Relaxed surfaces of NiMo3Si4 (R3)

Miller indices refer to the conventional cell with roughly a = 6.8 Å, c = 8.2 Å. A slab's termination, or an adsorbate's site, needn't be the most stable one. Unless it was free, the lattice is the bulk crystal's, which may come from another functional.

A (11-20) slab (36 Mo, 12 Ni and 48 Si atoms), relaxed in RPBE with the first 46 atoms held:
96
Lattice="9.6548 0 0 -0.2259 13.572 0 0 0 24.8802" pbc="T T F"
Si 3.911 5.331 6.47
Si 8.738 5.331 6.47
Si 0.489 7.468 6.54
Si 5.316 7.468 6.54
Si 0.734 0.492 6.552
Si 5.562 0.492 6.552
Mo 3.152 0.621 7.215
Mo 7.98 0.621 7.215
Mo 2.889 7.546 7.158
Mo 7.717 7.546 7.158
Si 1.508 9.648 7.163
Si 6.336 9.648 7.163
Si 1.674 2.655 7.315
Si 6.501 2.655 7.315
Mo 4.089 3.341 7.891
Mo 8.916 3.341 7.891
Mo 1.663 5.141 7.898
Mo 6.49 5.141 7.898
Mo 3.89 10.255 7.924
Mo 8.718 10.255 7.924
Mo 1.566 11.939 8.067
Mo 6.394 11.939 8.067
Ni 0.67 1.006 8.938
Ni 5.497 1.006 8.938
Si 4.018 5.798 8.901
Si 8.845 5.798 8.901
Ni 0.525 7.758 8.909
Ni 5.352 7.758 8.909
Si 3.983 12.578 8.897
Si 8.811 12.578 8.897
Si 3.161 1.591 9.473
Si 7.988 1.591 9.473
Si 3.048 8.377 9.473
Si 7.875 8.377 9.473
Si 0.622 3.355 9.967
Si 5.45 3.355 9.967
Si 0.51 10.141 9.967
Si 5.337 10.141 9.967
Mo 2.975 4.149 10.529
Mo 7.802 4.149 10.529
Si 1.484 6.11 10.477
Si 6.312 6.11 10.477
Mo 2.862 10.935 10.529
Mo 7.689 10.935 10.529
Si 1.371 12.896 10.477
Si 6.199 12.896 10.477
Mo 4.042 6.78 11.34
Mo 8.871 6.781 11.34
Mo 3.901 13.542 11.393
Mo 8.728 13.543 11.394
Mo 1.761 1.674 11.515
Mo 6.588 1.674 11.516
Mo 1.608 8.459 11.497
Mo 6.434 8.459 11.497
Si 4.104 2.438 12.263
Si 8.933 2.439 12.262
Si 3.961 9.253 12.256
Si 8.789 9.252 12.256
Ni 0.514 11.107 12.273
Ni 5.341 11.11 12.267
Ni 0.69 4.303 12.361
Ni 5.52 4.3 12.361
Si 3.164 4.926 12.904
Si 7.992 4.93 12.904
Si 3.02 11.709 12.94
Si 7.849 11.708 12.938
Si 0.603 13.412 13.27
Si 5.425 13.413 13.274
Si 0.609 6.648 13.362
Si 5.433 6.647 13.365
Mo 2.942 7.538 13.811
Mo 7.766 7.536 13.806
Mo 3.121 0.74 13.984
Mo 7.948 0.739 13.979
Si 1.304 9.482 14
Si 6.129 9.482 13.996
Si 1.688 2.763 14.175
Si 6.517 2.765 14.168
Mo 4.155 3.334 14.713
Mo 8.982 3.335 14.713
Mo 3.771 9.896 14.909
Mo 8.596 9.899 14.907
Mo 1.609 11.829 14.912
Mo 6.441 11.828 14.908
Mo 1.886 5.21 15.001
Mo 6.714 5.21 15.001
Ni 0.553 0.925 15.227
Ni 5.384 0.933 15.23
Ni 0.618 7.71 15.485
Ni 5.446 7.717 15.488
Si 4.014 12.452 15.515
Si 8.84 12.452 15.52
Si 4.289 5.693 15.712
Si 9.115 5.69 15.713
Si 3.045 7.722 16.34
Si 7.876 7.73 16.333
